Relaxed structures: Fm-3m Pd(111) on C2/m HgCdO2(11-1)

10 cells of Pd(111) on 3 of HgCdO2(11-1), with [2-31] along [011]; the film is strained by +4.9% and +0.2% in the plane and −2.1% along its normal. The learned potential PET-MAD placed the film on the substrate, for up to three pairs of terminations. DFT then relaxed up to 6 Å on each side of the interface, with the rest of the substrate held and the rest of the film rigid, and the same atoms of each slab alone.

The interface (Cd24Hg24O48Pd60), relaxed in r2SCAN+rVV10:
156
Lattice="3.1272 6.6349 0 -7.2888 6.6349 0 0 0 48" pbc="T T F"
O -5.101 5.25 7.196
O -1.629 5.25 7.196
O 1.843 5.25 7.196
Hg -5.25 7.175 7.568
Hg -1.778 7.175 7.568
Hg 1.694 7.175 7.568
Cd -3.352 3.952 7.695
Cd 0.12 3.952 7.695
Cd -3.696 10.587 7.695
O -1.594 2.471 8.002
O -5.411 9.106 8.002
O -1.939 9.106 8.002
O -3.344 4.143 9.968
O 0.128 4.143 9.968
O -3.689 10.778 9.968
Cd -1.611 2.713 10.364
Hg -3.518 6.043 10.438
Hg -0.046 6.043 10.438
Cd -5.427 9.348 10.364
Cd -1.955 9.348 10.364
Hg -3.863 12.678 10.438
O 0.124 1.307 10.906
O -3.693 7.942 10.906
O -0.221 7.942 10.906
O -1.609 3.066 12.64
O -5.426 9.7 12.64
O -1.954 9.7 12.64
Cd 0.129 1.651 13.203
Hg -5.252 4.968 13.203
Hg -1.779 4.968 13.203
Hg 1.692 4.968 13.203
Cd -3.688 8.286 13.203
Cd -0.216 8.286 13.203
O -5.422 6.871 13.767
O -1.95 6.871 13.767
O 1.522 6.871 13.767
O 0.136 2.072 15.472
O -3.681 8.707 15.472
O -0.209 8.707 15.472
Hg -3.507 3.974 16.036
Hg -0.035 3.974 16.036
Cd -5.415 7.292 16.036
Cd -1.943 7.292 16.036
Cd 1.529 7.292 16.036
Hg -3.852 10.609 16.036
O -3.677 5.877 16.599
O -0.205 5.877 16.599
O -4.022 12.512 16.599
O -5.408 7.713 18.305
O -1.936 7.713 18.305
O 1.536 7.713 18.305
Hg -1.762 2.981 18.868
Cd -3.671 6.298 18.868
Cd -0.198 6.298 18.868
Hg -5.579 9.616 18.868
Hg -2.107 9.616 18.868
Cd -4.015 12.933 18.868
O -1.933 4.883 19.432
O 1.539 4.883 19.432
O -2.277 11.518 19.432
O -7.136 6.72 21.137
O -3.664 6.72 21.137
O -0.192 6.72 21.137
Hg -0.017 1.987 21.701
Cd -5.398 5.305 21.701
Cd -1.926 5.305 21.701
Cd 1.546 5.305 21.701
Hg -3.834 8.622 21.701
Hg -0.362 8.622 21.701
O -3.66 3.89 22.264
O -0.188 3.89 22.264
O -4.005 10.525 22.264
O -5.386 5.708 23.974
O -1.921 5.682 23.976
O 1.545 5.678 23.969
Cd -0.19 4.243 24.496
Cd -3.661 4.264 24.497
Hg -2.103 7.568 24.538
Cd -3.999 10.92 24.501
Hg -5.555 7.587 24.57
Hg 1.374 7.552 24.556
O -2.277 9.471 25.049
O -1.933 2.812 25.089
O -5.728 9.485 25.102
O -3.661 4.628 26.749
O -0.204 4.628 26.73
O -3.969 11.369 26.745
Cd -1.938 3.274 27.306
Cd 1.593 3.402 27.324
Cd -2.278 9.937 27.279
Hg -3.879 6.519 27.384
Hg -0.378 6.51 27.355
Hg -7.237 6.601 27.513
O -4.001 8.514 27.755
O -0.589 8.457 27.846
O -0.14 1.975 27.949
Pd -3.754 8.563 29.813
Pd -4.602 11.205 29.834
Pd 0.66 2.494 29.851
Pd -0.13 5.175 29.885
Pd -2.897 5.882 29.916
Pd -5.717 6.53 29.909
Pd 1.756 7.18 29.929
Pd -0.95 7.958 29.86
Pd -1.78 10.591 29.938
Pd -2.114 3.268 30.028
Pd -5.071 9.597 32
Pd 0.253 0.969 32.108
Pd -0.522 3.642 32.127
Pd 1.44 5.62 32.096
Pd -1.348 6.318 32.063
Pd -4.193 6.962 32.089
Pd -2.26 8.949 32.057
Pd -3.075 11.604 32.109
Pd -3.376 4.335 32.151
Pd 0.572 8.293 32.151
Pd -2.612 7.359 34.248
Pd -0.961 2.058 34.289
Pd 1.039 4.036 34.268
Pd -1.786 4.717 34.284
Pd -4.619 5.381 34.287
Pd 0.198 6.688 34.276
Pd -5.433 8.036 34.25
Pd -0.672 9.355 34.284
Pd -3.478 10 34.259
Pd -4.284 12.668 34.288
Pd 0.613 2.449 36.441
Pd -2.199 3.112 36.441
Pd -0.219 5.103 36.441
Pd -3.031 5.766 36.441
Pd -5.844 6.43 36.441
Pd 1.76 7.093 36.441
Pd -1.052 7.757 36.441
Pd -3.864 8.42 36.441
Pd -1.884 10.411 36.441
Pd -4.696 11.074 36.441
Pd 0.204 0.841 38.603
Pd -0.629 3.495 38.603
Pd -3.441 4.159 38.603
Pd 1.351 5.486 38.603
Pd -1.461 6.149 38.603
Pd -4.273 6.813 38.603
Pd 0.519 8.14 38.603
Pd -2.293 8.803 38.603
Pd -5.105 9.467 38.603
Pd -3.126 11.457 38.603
Pd -1.045 1.885 40.797
Pd 0.935 3.875 40.797
Pd -1.877 4.539 40.797
Pd -4.689 5.202 40.797
Pd 0.103 6.529 40.797
Pd -2.71 7.193 40.797
Pd -5.522 7.856 40.797
Pd -0.73 9.183 40.797
Pd -3.542 9.847 40.797
Pd -4.374 12.501 40.797

The strained slab of Fm-3m Pd(111) alone (Pd60), relaxed in r2SCAN+rVV10:
60
Lattice="3.1272 6.6349 0 -7.2888 6.6349 0 0 0 24" pbc="T T F"
Pd 0.695 2.612 6.554
Pd -2.116 3.275 6.552
Pd -0.137 5.266 6.554
Pd -2.947 5.93 6.554
Pd -5.762 6.594 6.554
Pd 1.84 7.257 6.553
Pd -0.968 7.919 6.555
Pd -3.779 8.583 6.555
Pd -1.801 10.575 6.554
Pd -4.615 11.237 6.555
Pd 0.279 0.993 8.75
Pd -3.364 4.311 8.749
Pd -0.553 3.647 8.75
Pd 1.427 5.639 8.751
Pd -1.384 6.302 8.752
Pd -4.197 6.964 8.75
Pd 0.595 8.293 8.751
Pd -2.217 8.957 8.752
Pd -5.03 9.618 8.751
Pd -3.05 11.609 8.751
Pd -0.96 2.038 10.919
Pd 1.018 4.028 10.919
Pd -1.793 4.691 10.919
Pd -4.605 5.354 10.919
Pd 0.187 6.682 10.919
Pd -2.626 7.345 10.919
Pd -5.438 8.008 10.919
Pd -0.645 9.336 10.92
Pd -3.458 9.999 10.92
Pd -4.29 12.654 10.919
Pd 0.615 2.424 13.091
Pd -2.197 3.087 13.091
Pd -0.217 5.078 13.091
Pd -3.029 5.741 13.091
Pd -5.841 6.405 13.091
Pd 1.763 7.068 13.091
Pd -1.05 7.732 13.091
Pd -3.862 8.395 13.091
Pd -1.882 10.386 13.091
Pd -4.694 11.049 13.091
Pd 0.206 0.816 15.253
Pd -0.626 3.47 15.253
Pd -3.439 4.134 15.253
Pd 1.353 5.461 15.253
Pd -1.459 6.124 15.253
Pd -4.271 6.788 15.253
Pd 0.521 8.115 15.253
Pd -2.291 8.778 15.253
Pd -5.103 9.442 15.253
Pd -3.123 11.432 15.253
Pd -1.043 1.86 17.448
Pd 0.937 3.85 17.448
Pd -1.875 4.514 17.448
Pd -4.687 5.177 17.448
Pd 0.105 6.504 17.448
Pd -2.707 7.168 17.448
Pd -5.519 7.831 17.448
Pd -0.728 9.158 17.448
Pd -3.54 9.822 17.448
Pd -4.372 12.476 17.448
